Relaxed surfaces of SnPtS4 (P-3m1)

Miller indices refer to the conventional cell with roughly a = 3.6 Å, c = 11.1 Å. A slab's termination, or an adsorbate's site, needn't be the most stable one. Unless it was free, the lattice is the bulk crystal's, which may come from another functional.

A (0001) slab (1 Pt, 4 S and 1 Sn atoms), relaxed in r2SCAN+rVV10 with the first 2 atoms held:
6
Lattice="3.599 0 0 -1.7995 3.1168 0 0 0 22.5741" pbc="T T F"
S 0 2.078 9.544
S 1.799 1.039 12.461
S 1.799 1.039 7.137
Pt 0 0 8.346
Sn 0 0 13.946
S 0 2.078 15.431

A (10-16) slab (7 Pt, 28 S and 7 Sn atoms), relaxed in r2SCAN+rVV10:
42
Lattice="3.599 0 0 0 21.8036 0 0 0 27.5137" pbc="T T F"
S 0 4.064 7.43
S 1.799 14.482 7.832
S 1.799 0.69 8.611
Sn 1.799 3.201 8.829
S 0 11.59 9.168
Pt 0 13.91 9.182
S 0 19.732 10.215
Sn 0 0.508 10.448
S 0 3.053 10.713
S 1.799 8.862 10.655
Pt 1.799 11.265 10.706
S 1.799 13.657 10.741
S 1.799 16.976 11.926
Sn 1.799 19.544 12.025
S 1.799 0.306 12.242
S 0 6.235 12.191
Pt 0 8.617 12.229
S 0 10.995 12.259
S 1.799 3.585 13.729
S 0 14.314 13.672
Pt 1.799 5.972 13.757
S 1.799 8.36 13.785
Sn 0 16.874 13.757
S 0 19.434 13.842
S 0 0.949 15.255
Pt 0 3.327 15.285
S 0 5.71 15.323
S 1.799 11.639 15.272
Sn 1.799 14.204 15.488
S 1.799 16.773 15.588
Pt 1.799 0.68 16.808
S 0 8.892 16.8
S 1.799 20.091 16.772
S 1.799 3.083 16.858
Sn 0 11.437 17.066
S 0 14.016 17.299
S 0 0.355 18.345
Pt 0 19.838 18.332
Sn 1.799 8.744 18.685
S 1.799 11.254 18.903
S 1.799 19.266 19.681
S 0 7.881 20.084

A (01-14) slab (6 Pt, 24 S and 6 Sn atoms), relaxed in r2SCAN+rVV10:
36
Lattice="3.599 0 0 0 16.7662 0 0 0 25.5216" pbc="T T F"
S 1.799 1.453 7.124
S 1.799 9.913 7.505
S 1.799 14.79 7.506
Sn 0 16.428 7.738
S 1.799 6.881 7.771
Pt 0 8.351 7.818
S 0 3.979 9.168
S 0 12.247 9.505
Sn 1.799 2.221 9.569
Pt 1.799 10.688 9.782
S 0 9.132 9.991
S 0 0.446 10.109
S 1.799 6.393 11.311
S 1.799 14.566 11.491
Sn 0 4.62 11.684
Pt 0 13.011 11.769
S 1.799 11.451 12.038
S 1.799 2.85 12.088
S 0 8.738 13.434
S 0 0.138 13.483
Sn 1.799 6.968 13.838
Pt 1.799 15.343 13.753
S 0 13.789 14.03
S 0 5.195 14.21
S 1.799 11.142 15.413
S 1.799 2.456 15.53
Pt 0 0.9 15.74
Sn 0 9.367 15.952
S 1.799 16.107 16.017
S 1.799 7.609 16.354
Pt 1.799 3.237 17.703
S 0 4.707 17.751
Sn 1.799 11.926 17.784
S 0 1.675 18.016
S 0 13.564 18.016
S 0 10.135 18.398

A (01-13) slab (10 Pt, 40 S and 10 Sn atoms), relaxed in r2SCAN+rVV10:
60
Lattice="3.599 0 0 0 29.1961 0 0 0 26.5564" pbc="T T F"
S 0 8.633 6.984
S 0 12.083 7.085
Sn 1.799 10.219 7.439
S 0 17.382 8.449
S 1.799 2.718 8.503
S 1.799 5.754 8.65
S 0 20.419 8.645
Pt 1.799 18.829 8.716
Pt 0 4.169 8.755
S 0 25.308 9.42
S 1.799 14.293 9.456
Sn 0 12.496 9.609
S 0 28.76 9.558
S 1.799 10.664 9.898
Sn 1.799 26.895 9.889
S 0 7.815 10.935
S 1.799 22.43 10.939
S 0 4.665 11.01
Pt 1.799 6.236 11.005
S 1.799 19.277 10.981
Pt 0 20.849 11.007
S 1.799 1.759 11.947
S 0 16.387 11.892
Sn 1.799 14.581 12.03
Sn 0 29.155 12.087
S 0 12.771 12.193
S 1.799 27.319 12.36
S 1.799 9.879 13.212
S 0 24.476 13.199
S 1.799 6.715 13.344
Pt 0 8.297 13.278
Pt 1.799 22.895 13.278
S 0 21.315 13.357
S 1.799 18.471 14.197
S 0 3.823 14.363
Sn 1.799 2.014 14.526
Sn 0 16.635 14.47
S 1.799 14.836 14.61
S 0 0.207 14.665
S 0 11.929 15.546
Pt 0 24.942 15.549
S 0 8.779 15.621
Pt 1.799 10.358 15.551
S 1.799 23.36 15.618
S 1.799 26.513 15.575
S 1.799 5.931 16.658
Sn 1.799 18.895 16.667
Sn 0 4.098 16.947
S 0 17.03 16.998
S 1.799 2.301 17.101
S 0 20.482 17.136
Pt 0 12.426 17.801
Pt 1.799 26.961 17.841
S 1.799 10.84 17.907
S 0 25.372 17.912
S 1.799 13.877 18.053
S 0 28.408 18.108
Sn 1.799 6.376 19.117
S 0 4.511 19.471
S 0 7.961 19.572
